Relaxed crystal structures

BaGd2CoO5 (Immm), relaxed in r2SCAN+U:
{"group": "Immm", "cell": {"a": 3.787, "b": 5.843, "c": 11.61}, "sites": [["Ba", "2a", 0, 0, 0], ["Gd", "4j", 0.5, 0, 0.2963], ["Co", "2c", 0.5, 0.5, 0], ["O", "2d", 0.5, 0, 0.5], ["O", "8l", 0, 0.242, 0.3511]]}

Ba2CoNbO6 (P4/mbm), relaxed in r2SCAN+U:
{"group": "P4/mbm", "cell": {"a": 5.705, "c": 8.288}, "sites": [["Ba", "4e", 0, 0, 0.2289], ["Co", "2d", 0, 0.5, 0], ["Nb", "2c", 0, 0.5, 0.5], ["O", "4g", 0.2301, 0.7301, 0], ["O", "4h", 0.2501, 0.7501, 0.5], ["O", "4f", 0, 0.5, 0.2647]]}

Ba2CoTaO6 (P4/mbm), relaxed in r2SCAN+U:
{"group": "P4/mbm", "cell": {"a": 5.691, "c": 8.326}, "sites": [["Ba", "4e", 0, 0, 0.2278], ["Co", "2d", 0, 0.5, 0], ["Ta", "2c", 0, 0.5, 0.5], ["O", "4g", 0.2305, 0.7305, 0], ["O", "4h", 0.2501, 0.7501, 0.5], ["O", "4f", 0, 0.5, 0.2651]]}

Ba2CoMnO6 (P63mc), relaxed in r2SCAN+U:
{"group": "P6_3mc", "cell": {"a": 5.629, "c": 9.187}, "sites": [["Ba", "2a", 0, 0, 0], ["Ba", "2b", "1/3", "2/3", 0.2563], ["Mn", "2b", "1/3", "2/3", 0.6197], ["Co", "2b", "1/3", "2/3", 0.8947], ["O", "6c", 0.4992, 0.5008, 0.0089], ["O", "6c", 0.189, 0.811, 0.7592]]}

Ba2CoSbO6 (P4/mbm), relaxed in r2SCAN+U:
{"group": "P4/mbm", "cell": {"a": 5.694, "c": 8.352}, "sites": [["Ba", "4e", 0, 0, 0.2313], ["Co", "2d", 0, 0.5, 0], ["Sb", "2c", 0, 0.5, 0.5], ["O", "4g", 0.228, 0.728, 0], ["O", "4h", 0.2501, 0.7501, 0.5], ["O", "4f", 0, 0.5, 0.2676]]}
